Relaxed surfaces of Tm2O2Te (I4/mmm)

Miller indices refer to the conventional cell with roughly a = 3.9 Å, c = 12.3 Å. A slab's termination, or an adsorbate's site, needn't be the most stable one. Unless it was free, the lattice is the bulk crystal's, which may come from another functional.

A (001) slab (12 O, 6 Te and 12 Tm atoms), relaxed in r2SCAN:
30
Lattice="5.4488 0 0 0 5.4488 0 0 0 33.667" pbc="T T F"
Te 0 0 7.811
Tm 2.724 0 9.667
Tm 0 2.724 9.668
O 1.392 1.391 10.713
O 4.057 1.391 10.713
O 1.392 4.057 10.713
O 4.057 4.057 10.713
Tm 0 0 11.7
Tm 2.724 2.724 11.822
Te 2.724 0 13.774
Te 0 2.724 13.772
Tm 0 0 15.777
Tm 2.724 2.724 15.786
O 1.361 1.362 16.834
O 4.087 1.362 16.834
O 1.361 4.087 16.834
O 4.087 4.087 16.834
Tm 2.724 0 17.881
Tm 0 2.724 17.89
Te 0 0 19.895
Te 2.724 2.724 19.893
Tm 2.724 0 21.845
Tm 0 2.724 21.967
O 1.392 1.333 22.954
O 4.057 1.333 22.954
O 1.392 4.116 22.954
O 4.057 4.116 22.954
Tm 0 0 23.999
Tm 2.724 2.724 24
Te 0 2.724 25.856

A (001) slab (6 O, 3 Te and 6 Tm atoms), relaxed in r2SCAN with the first 5 atoms held:
15
Lattice="3.8529 0 0 0 3.8529 0 0 0 31.6578" pbc="T T F"
Tm 1.926 1.926 13.772
O 1.926 0 14.824
O 0 1.926 14.824
Tm 0 0 15.876
Te 1.926 1.926 17.885
Tm 0 0 7.73
O 1.926 0 8.683
O 0 1.926 8.683
Tm 1.926 1.926 9.813
Te 0 0 11.703
Tm 0 0 19.958
O 1.926 0 20.969
O 0 1.926 20.969
Tm 1.926 1.926 22.058
Te 0 0 24.126
